Relaxed surfaces of Bi2Ti2O7 (Fd-3m)

Miller indices refer to the conventional cell with roughly a = 10.3 Å. A slab's termination, or an adsorbate's site, needn't be the most stable one. Unless it was free, the lattice is the bulk crystal's, which may come from another functional.

A (331) slab (20 Bi, 70 O and 20 Ti atoms), relaxed in r2SCAN with the first 43 atoms held:
110
Lattice="7.2981 0 0 3.6491 15.9059 0 0 0 27.0255" pbc="T T F"
Ti 3.649 5.023 11.319
Ti 7.298 5.023 11.319
Ti 5.474 12.976 11.319
Bi 9.123 12.976 11.319
O 1.825 4.283 11.494
O 4.024 11.806 11.98
O 6.923 11.806 11.98
O 5.474 1.772 12.086
O 1.825 1.256 12.207
O 3.274 6.611 12.434
O 7.673 6.611 12.434
Bi 0 0 12.503
Bi 3.649 0 12.503
Ti 1.825 7.953 12.503
Bi 5.474 7.953 12.503
O 3.274 9.295 12.572
O 7.673 9.295 12.572
O 9.123 14.65 12.799
O 5.474 14.134 12.921
O 4.024 4.1 13.026
O 6.923 4.1 13.026
O 9.123 11.623 13.513
Bi 1.825 2.93 13.687
Ti 5.474 2.93 13.687
Ti 3.649 10.883 13.687
Ti 7.298 10.883 13.687
O 5.474 10.143 13.862
O 4.024 1.76 14.348
O 6.923 1.76 14.348
O 1.825 7.632 14.453
O 5.474 7.116 14.575
O 4.024 12.471 14.802
O 6.923 12.471 14.802
Bi 3.649 5.86 14.871
Bi 7.298 5.86 14.871
Ti 5.474 13.813 14.871
Bi 9.123 13.813 14.871
O 4.024 15.155 14.94
O 6.923 15.155 14.94
O 1.825 4.604 15.167
O 5.474 4.088 15.289
O 3.274 9.96 15.394
O 7.673 9.96 15.394
O 5.545 5.826 7.336
O 1.719 6.069 7.274
Bi 3.728 4.468 7.434
Bi 7.467 4.686 7.797
O 2.015 3.345 8.179
O 5.11 2.937 8.28
O 7.763 8.476 8.329
O 3.392 8.218 8.381
O 5.427 15.212 8.526
Ti 1.79 7.326 8.693
O 9.081 14.663 8.667
Bi 5.172 7.133 8.977
Ti 3.591 15.15 9.111
Ti 7.252 15.124 9.104
O 3.494 5.658 9.388
O 7.745 5.864 9.59
O 6.87 0.84 9.741
O 5.298 12.116 9.713
O 3.92 0.79 9.838
O 9.283 11.449 9.783
Ti 5.43 2.318 9.948
Bi 3.925 10.46 10.038
Bi 1.909 2.427 10.064
Bi 7.649 9.808 10.109
O 6.91 3.439 10.25
O 3.938 3.288 10.557
O 9.052 8.153 10.598
O 5.605 9.006 10.563
O 7.012 14.19 10.656
O 3.855 14.283 10.715
O 5.462 5.721 11.215
O 1.826 1.641 15.87
Ti 9.202 8.912 15.918
Ti 7.394 0.859 16.007
Bi 5.676 9.084 15.963
Ti 3.651 0.827 16.131
O 5.509 0.061 16.316
O 3.263 7.547 16.685
O 7.56 7.67 16.667
O 5.458 13.445 16.84
O 4.211 2.378 17.101
O 6.959 2.523 17.126
Ti 5.424 3.704 17.051
Bi 1.487 3.744 17.344
O 7.009 5.047 17.399
O 9.15 13.23 17.353
O 4.217 5.053 17.588
O 9.178 9.874 17.629
O 6.773 15.832 17.662
O 4.079 15.886 17.712
Bi 3.69 11.891 17.903
O 5.587 10.188 17.996
Bi 7.349 11.902 18.016
Ti 3.53 6.676 18.247
Ti 5.533 14.555 18.246
Ti 7.394 6.856 18.282
Bi 9.487 15.098 18.393
O 1.833 5.92 18.503
O 5.529 7.187 18.619
O 3.884 13.719 19.066
O 6.707 13.534 19.212
Ti 9.157 9.563 19.397
O 7.872 8.141 19.493
O 3.309 8.046 19.569
O 3.496 10.609 19.727
Bi 5.198 9.101 19.808
O 8.018 10.912 19.795
